Relaxed point defects in Ra7H12Cl2 (P-6)

Each is one defect in a periodic cell, named by the atoms that it adds and removes. Nearby atoms may have rearranged, and its site needn't be the most stable one. Unless it was free, the lattice is the bulk crystal's, which may come from another functional.

One H vacancy (Cl6H35Ra21, charge +1), loosely relaxed in r2SCAN:
62
Lattice="5.5217 -9.5638 0 -5.5217 -9.5638 0 0 0 -13.1263" pbc="T T T"
H 2.839 -13.398 -11.055
H 3.775 -8.498 -10.965
H -3.668 -8.37 -11.045
Cl -0.091 -6.365 -11.041
H 0.04 -2.056 -10.99
H -1.926 -14.945 -10.915
Ra -2.625 -12.278 -10.923
Ra 1.784 -10.737 -10.942
H -0.907 -10.076 -10.948
Ra 0.804 -15.251 -10.82
Cl 0.005 -12.751 -8.755
H 3.336 -11.09 -8.767
H -3.138 -10.695 -8.773
H 1.145 -9.011 -8.786
Ra -1.571 -8.518 -8.759
H -2.884 -6.077 -8.755
H 1.652 -4.072 -8.765
Ra -1.109 -3.976 -8.757
H -0.266 -16.463 -8.731
Ra 5.504 -9.55 -8.739
Ra 2.581 -6.678 -8.731
Ra 0.886 -15.287 -6.565
H -1.921 -14.928 -6.566
H 2.818 -13.308 -6.566
Ra -2.674 -12.262 -6.566
Ra 1.74 -10.711 -6.565
H -0.948 -10.043 -6.567
H 3.704 -8.568 -6.566
H -3.772 -8.519 -6.565
Cl -0.045 -6.379 -6.567
H 0.001 -2.055 -6.565
H -0.267 -16.463 -4.398
Cl 0.004 -12.751 -4.377
H 3.336 -11.09 -4.364
H -3.139 -10.695 -4.359
Ra 5.504 -9.547 -4.392
Ra -1.569 -8.518 -4.375
Ra 2.578 -6.676 -4.399
H -2.884 -6.077 -4.374
H 1.653 -4.07 -4.37
Ra -1.109 -3.977 -4.373
H 1.146 -9.012 -4.346
Ra 0.803 -15.252 -2.311
H -1.925 -14.945 -2.216
Ra -2.626 -12.282 -2.208
Ra 1.781 -10.736 -2.19
H -0.908 -10.075 -2.185
H 3.776 -8.499 -2.165
H 2.841 -13.4 -2.076
H -3.668 -8.371 -2.086
Cl -0.085 -6.367 -2.091
H 0.041 -2.055 -2.142
H -0.037 -16.373 -0.001
Cl -0.007 -12.76 -0.004
H 3.386 -11.025 -0.002
H -3.122 -10.739 -0.002
Ra -5.48 -9.495 -0.002
H 1.189 -9.025 -0.001
Ra -1.488 -8.635 -0.002
Ra 2.665 -6.677 -0.005
H 1.765 -4.078 -0.002
Ra -0.908 -3.814 -0.002

One H vacancy (Cl6H35Ra21, charge -1), loosely relaxed in r2SCAN:
62
Lattice="5.5217 -9.5638 0 -5.5217 -9.5638 0 0 0 -13.1263" pbc="T T T"
Ra -1.119 -3.968 -13.125
Ra 0.902 -15.288 -10.958
H -1.911 -14.92 -10.93
H 2.805 -13.249 -10.899
Ra -2.661 -12.256 -10.94
Ra 1.75 -10.694 -10.939
H -0.939 -10.044 -10.902
H -3.782 -8.618 -10.858
H 3.72 -8.542 -10.89
Cl 0.066 -6.368 -10.89
H 0.029 -2.086 -10.9
Ra -1.582 -8.502 -8.771
Ra -1.067 -3.95 -8.76
H -0.196 -16.486 -8.727
Cl 0.008 -12.729 -8.734
H 3.323 -11.064 -8.74
H -3.115 -10.713 -8.721
H 1.141 -8.989 -8.745
Ra 2.655 -6.676 -8.742
H -2.843 -6.048 -8.733
H 1.699 -4.074 -8.737
Ra -0.006 -0.009 -8.746
Ra 0.909 -15.276 -6.565
H -1.868 -14.926 -6.564
H 2.831 -13.283 -6.563
Ra -2.628 -12.278 -6.563
Ra 1.723 -10.7 -6.565
H -0.953 -10.012 -6.565
H 3.676 -8.569 -6.56
H -3.744 -8.5 -6.568
Cl -0.001 -6.375 -6.565
H 0.037 -2.091 -6.568
H -0.198 -16.493 -4.407
Cl -0.003 -12.731 -4.399
H 3.319 -11.072 -4.387
H -3.122 -10.719 -4.409
H 1.132 -8.996 -4.383
Ra -1.59 -8.506 -4.357
Ra 2.647 -6.679 -4.387
H -2.84 -6.048 -4.398
H 1.697 -4.074 -4.397
Ra -1.065 -3.954 -4.365
Ra -0.007 -0.013 -4.392
H -3.786 -8.609 -2.285
Ra 0.899 -15.28 -2.182
H -1.913 -14.922 -2.205
H 2.806 -13.247 -2.23
Ra -2.66 -12.256 -2.19
Ra 1.751 -10.691 -2.185
H -0.937 -10.043 -2.225
H 3.708 -8.552 -2.246
Cl 0.085 -6.369 -2.237
H 0.029 -2.086 -2.228
H -0.309 -16.437 -0.01
Cl 0.005 -12.716 -0.004
H 3.347 -11.028 0
H -3.11 -10.717 -0.004
Ra -5.45 -9.506 -0.008
H 1.193 -8.986 0
Ra -1.546 -8.534 -0.001
Ra 2.621 -6.65 -0.004
H 1.709 -4.066 -0.008

One H vacancy (Cl6H35Ra21, atomic moments summing to 0.2 μB), loosely relaxed in r2SCAN:
62
Lattice="5.5217 -9.5638 0 -5.5217 -9.5638 0 0 0 -13.1263" pbc="T T T"
Ra 0.878 -15.273 -10.919
H -1.901 -14.927 -10.928
H 2.825 -13.3 -10.95
Ra -2.645 -12.266 -10.938
Ra 1.76 -10.704 -10.942
H -0.93 -10.045 -10.935
H -3.751 -8.517 -10.919
H 3.73 -8.536 -10.931
Cl 0.008 -6.372 -10.946
H 0.03 -2.072 -10.947
Cl 0.01 -12.755 -8.76
H 3.33 -11.072 -8.75
Ra 5.509 -9.559 -8.756
H 1.146 -9.001 -8.756
Ra -1.568 -8.513 -8.756
H 1.682 -4.071 -8.752
Ra -1.077 -3.955 -8.755
H -0.222 -16.47 -8.742
H -3.125 -10.709 -8.747
Ra 2.631 -6.678 -8.749
H -2.856 -6.062 -8.746
Ra 0.896 -15.283 -6.565
H -1.896 -14.928 -6.565
H 2.822 -13.295 -6.565
Ra -2.647 -12.268 -6.565
Ra 1.733 -10.705 -6.566
H -0.949 -10.039 -6.566
H 3.703 -8.558 -6.565
H -3.756 -8.51 -6.566
Cl -0.008 -6.376 -6.565
H 0.024 -2.073 -6.566
H -0.222 -16.472 -4.389
Cl 0.008 -12.755 -4.372
H 3.329 -11.073 -4.38
H -3.126 -10.71 -4.384
Ra 5.509 -9.56 -4.376
H 1.144 -9.001 -4.374
Ra -1.569 -8.513 -4.376
Ra 2.63 -6.678 -4.383
H -2.855 -6.062 -4.383
H 1.682 -4.071 -4.382
Ra -1.076 -3.955 -4.374
Ra 0.878 -15.272 -2.214
H -1.902 -14.927 -2.204
H 2.826 -13.3 -2.181
Ra -2.645 -12.266 -2.194
Ra 1.76 -10.703 -2.189
H -0.93 -10.045 -2.196
H -3.751 -8.516 -2.214
H 3.727 -8.537 -2.201
Cl 0.013 -6.372 -2.185
H 0.031 -2.072 -2.184
Ra 0.019 -19.092 -0.004
H -0.21 -16.433 -0.003
Cl 0.003 -12.736 -0.003
H 3.359 -11.043 -0.002
H -3.113 -10.708 -0.003
H 1.172 -9.001 -0.002
Ra -1.534 -8.534 -0.003
Ra 2.64 -6.663 -0.002
H 1.707 -4.064 -0.004
Ra -1.052 -3.929 -0.001
